Relaxed structures: Pmmn RuB2(001) on Fm-3m Cu(100)

5 cells of RuB2(001) on 11 of Cu(100), with [110] along [01-3]; the film is strained by +3.6% and +1.8% in the plane and −0.8% along its normal. The learned potential PET-MAD placed the film on the substrate, for up to three pairs of terminations. DFT then relaxed up to 6 Å on each side of the interface, with the rest of the substrate held and the rest of the film rigid, and the same atoms of each slab alone.

The interface (60 B, 77 Cu and 30 Ru atoms), relaxed in r2SCAN+rVV10:
167
Lattice="2.5239 5.0479 0 -10.0957 7.5718 0 0 0 36" pbc="T T F"
Cu -2.524 2.523 6.548
Cu 0 2.523 6.548
Cu -5.048 5.047 6.548
Cu -2.524 5.047 6.548
Cu 0 5.047 6.548
Cu 2.524 5.047 6.548
Cu -7.572 7.571 6.548
Cu -5.048 7.571 6.548
Cu -2.524 7.57 6.548
Cu -7.572 10.095 6.548
Cu -5.048 10.095 6.548
Cu -1.263 1.261 8.267
Cu -3.787 3.785 8.267
Cu -1.263 3.784 8.267
Cu 1.261 3.784 8.267
Cu -6.31 6.308 8.267
Cu -3.787 6.308 8.267
Cu -1.263 6.308 8.267
Cu -8.834 8.832 8.267
Cu -6.31 8.832 8.267
Cu -3.787 8.832 8.267
Cu -6.31 11.356 8.267
Cu 0.001 0.001 10.044
Cu -2.523 2.525 10.044
Cu 0.001 2.525 10.044
Cu -5.047 5.049 10.044
Cu -2.523 5.049 10.044
Cu 0.001 5.049 10.044
Cu -7.571 7.573 10.044
Cu -5.047 7.573 10.044
Cu -2.523 7.573 10.044
Cu -7.571 10.097 10.044
Cu -5.047 10.097 10.044
Cu -1.262 1.262 11.798
Cu -3.786 3.786 11.798
Cu -1.262 3.786 11.798
Cu 1.262 3.786 11.798
Cu -6.31 6.31 11.798
Cu -3.786 6.31 11.798
Cu -1.262 6.31 11.798
Cu -8.834 8.834 11.798
Cu -6.31 8.834 11.798
Cu -3.786 8.834 11.798
Cu -6.31 11.358 11.798
Cu -2.522 5.049 13.537
Cu 0.011 0.036 13.566
Cu -2.516 2.528 13.557
Cu 0.034 2.523 13.595
Cu -5.071 5.038 13.554
Cu 0.024 5.061 13.559
Cu -7.557 7.611 13.583
Cu -5.081 7.576 13.594
Cu -2.531 7.569 13.554
Cu -7.588 10.065 13.584
Cu -5.063 10.063 13.562
Cu -6.308 11.366 15.197
Cu -1.225 1.312 15.345
Cu -3.795 3.785 15.301
Cu -1.277 3.849 15.281
Cu 1.318 3.819 15.322
Cu -6.365 6.274 15.307
Cu -3.767 6.253 15.277
Cu -1.26 6.318 15.312
Cu -3.822 8.791 15.343
Cu -6.353 8.903 15.548
Cu -8.795 8.781 15.556
Cu -5.068 4.998 16.923
Cu 0.029 5.108 16.927
Cu -2.52 2.74 17.04
Cu -0.023 2.668 17.001
Cu -5.045 7.438 16.975
Cu -2.55 7.367 17.06
Cu -7.746 7.048 17.167
Cu -7.364 10.643 17.176
Cu 0.07 0.511 17.881
Cu -5.063 9.591 17.87
Cu -2.498 5.048 17.958
Ru -7.554 8.848 18.935
Ru -4.519 3.78 18.995
Ru 0.997 3.809 18.98
Ru -6.014 6.32 18.981
Ru -0.497 6.349 18.995
B -8.059 6.805 19.63
B -7.054 10.897 19.629
B 0.532 1.744 19.662
B -2.518 3.352 19.662
B -1.011 4.32 19.695
B -4.007 5.809 19.695
B 1.507 5.804 19.722
B -2.501 6.779 19.659
B -5.548 8.387 19.664
B -3.999 9.373 19.723
B -2.184 1.811 20.826
B 0.195 3.27 20.814
B 1.824 4.293 20.839
B -6.841 5.836 20.84
B -5.212 6.86 20.814
B -8.358 8.338 20.805
B -2.832 8.32 20.827
B -6.753 9.365 20.804
B -3.73 4.301 20.859
B -1.286 5.83 20.859
Ru -0.226 1.27 21.682
Ru -1.754 3.807 21.691
Ru -3.261 6.323 21.69
Ru -4.788 8.859 21.683
Ru -6.294 11.374 21.663
Ru -4.531 3.803 22.881
Ru 1.024 3.8 22.877
Ru -6.044 6.336 22.878
Ru -0.489 6.334 22.881
Ru -7.558 8.854 22.869
B -1.036 0.786 23.715
B 0.559 1.777 23.715
B -2.55 3.31 23.715
B -0.955 4.301 23.715
B -4.065 5.834 23.715
B -8.023 6.825 23.715
B -2.47 6.825 23.715
B -5.579 8.358 23.715
B -3.984 9.349 23.715
B -7.094 10.882 23.715
B -2.215 1.776 24.818
B 0.227 3.311 24.818
B -3.73 4.3 24.818
B 1.823 4.3 24.818
B -6.84 5.835 24.818
B -1.288 5.835 24.818
B -5.244 6.824 24.818
B -8.355 8.359 24.818
B -2.802 8.359 24.818
B -6.758 9.348 24.818
Ru -0.237 1.282 25.663
Ru -1.752 3.807 25.663
Ru -3.266 6.33 25.663
Ru -4.78 8.854 25.663
Ru -6.295 11.378 25.663
Ru -4.524 3.799 26.838
Ru 1.028 3.799 26.838
Ru -6.038 6.323 26.838
Ru -0.486 6.323 26.838
Ru -7.553 8.847 26.838
B 0.586 1.797 27.715
B -2.571 3.281 27.714
B -0.928 4.321 27.715
B -4.085 5.805 27.714
B 1.468 5.805 27.714
B -7.995 6.845 27.715
B -2.443 6.845 27.715
B -5.599 8.329 27.714
B -3.957 9.369 27.715
B -7.114 10.853 27.714
B -2.272 1.743 28.859
B 0.293 3.334 28.86
B -3.786 4.267 28.859
B 1.766 4.267 28.859
B -6.774 5.858 28.86
B -1.222 5.858 28.86
B -5.301 6.791 28.859
B -8.289 8.382 28.86
B -2.736 8.382 28.86
B -6.815 9.315 28.859
Ru -0.235 1.277 29.504
Ru -1.749 3.801 29.504
Ru -3.264 6.325 29.504
Ru -4.778 8.849 29.504
Ru -6.292 11.373 29.504

The strained slab of Pmmn RuB2(001) alone (60 B and 30 Ru atoms), relaxed in r2SCAN+rVV10:
90
Lattice="2.5239 5.0479 0 -10.0957 7.5718 0 0 0 24" pbc="T T F"
Ru -4.532 3.817 6.743
Ru 1.021 3.817 6.743
Ru -6.046 6.341 6.743
Ru -0.494 6.341 6.743
Ru -7.561 8.865 6.743
B -0.992 0.819 7.409
B 0.509 1.769 7.409
B -2.506 3.342 7.409
B -1.005 4.293 7.409
B -4.021 5.866 7.409
B -8.072 6.816 7.409
B -2.52 6.816 7.409
B -5.535 8.39 7.409
B -4.034 9.34 7.409
B -7.049 10.914 7.409
B -2.201 1.812 8.557
B 0.204 3.299 8.558
B -3.715 4.336 8.557
B 1.837 4.336 8.557
B -6.863 5.823 8.558
B -1.311 5.823 8.558
B -5.23 6.86 8.557
B -8.378 8.347 8.558
B -2.825 8.347 8.558
B -6.744 9.384 8.557
Ru -0.241 1.293 9.413
Ru -1.756 3.817 9.413
Ru -3.27 6.341 9.413
Ru -4.784 8.865 9.413
Ru -6.299 11.389 9.413
Ru -4.533 3.819 10.602
Ru 1.02 3.818 10.602
Ru -6.047 6.342 10.602
Ru -0.494 6.342 10.602
Ru -7.561 8.866 10.602
B -1.04 0.799 11.449
B 0.555 1.79 11.449
B -2.554 3.323 11.449
B -0.959 4.314 11.449
B -4.069 5.847 11.449
B -8.026 6.838 11.449
B -2.474 6.838 11.449
B -5.583 8.37 11.449
B -3.988 9.362 11.449
B -7.097 10.894 11.449
B -2.219 1.789 12.553
B 0.223 3.324 12.553
B -3.734 4.313 12.553
B 1.819 4.313 12.553
B -6.844 5.848 12.553
B -1.291 5.848 12.553
B -5.248 6.837 12.553
B -8.358 8.371 12.553
B -2.806 8.371 12.553
B -6.762 9.361 12.553
Ru -0.241 1.295 13.398
Ru -1.755 3.819 13.398
Ru -3.27 6.343 13.398
Ru -4.784 8.867 13.398
Ru -6.298 11.391 13.398
Ru -4.528 3.812 14.572
Ru 1.025 3.812 14.572
Ru -6.042 6.336 14.572
Ru -0.49 6.336 14.572
Ru -7.557 8.86 14.572
B 0.582 1.81 15.449
B -2.575 3.294 15.448
B -0.932 4.334 15.449
B -4.089 5.817 15.448
B 1.464 5.817 15.448
B -7.999 6.858 15.449
B -2.447 6.858 15.449
B -5.603 8.341 15.448
B -3.961 9.382 15.449
B -7.118 10.865 15.448
B -2.276 1.756 16.593
B 0.289 3.346 16.595
B -3.79 4.28 16.593
B 1.763 4.28 16.593
B -6.778 5.87 16.595
B -1.225 5.87 16.595
B -5.304 6.804 16.593
B -8.292 8.394 16.595
B -2.74 8.394 16.595
B -6.819 9.328 16.593
Ru -0.239 1.29 17.239
Ru -1.753 3.813 17.239
Ru -3.267 6.337 17.239
Ru -4.782 8.861 17.239
Ru -6.296 11.385 17.239
